Relaxed surfaces of TiBPt (P-3m1)

Miller indices refer to the conventional cell with roughly a = 3.0 Å, c = 9.2 Å. A slab's termination, or an adsorbate's site, needn't be the most stable one. Unless it was free, the lattice is the bulk crystal's, which may come from another functional.

A (0001) slab (4 B, 4 Pt and 4 Ti atoms), relaxed in r2SCAN:
12
Lattice="2.9408 0 0 -1.4704 2.5468 0 0 0 31.7682" pbc="T T F"
Pt 1.47 0.849 7.387
Ti 0 0 9.426
B 1.47 0.849 11.035
B 0 1.698 11.004
Ti 0 0 12.611
Pt 0 1.698 14.69
Pt 1.47 0.849 17.078
Ti 0 0 19.158
B 0 1.698 20.733
B 1.47 0.849 20.765
Ti 0 0 22.342
Pt 0 1.698 24.382
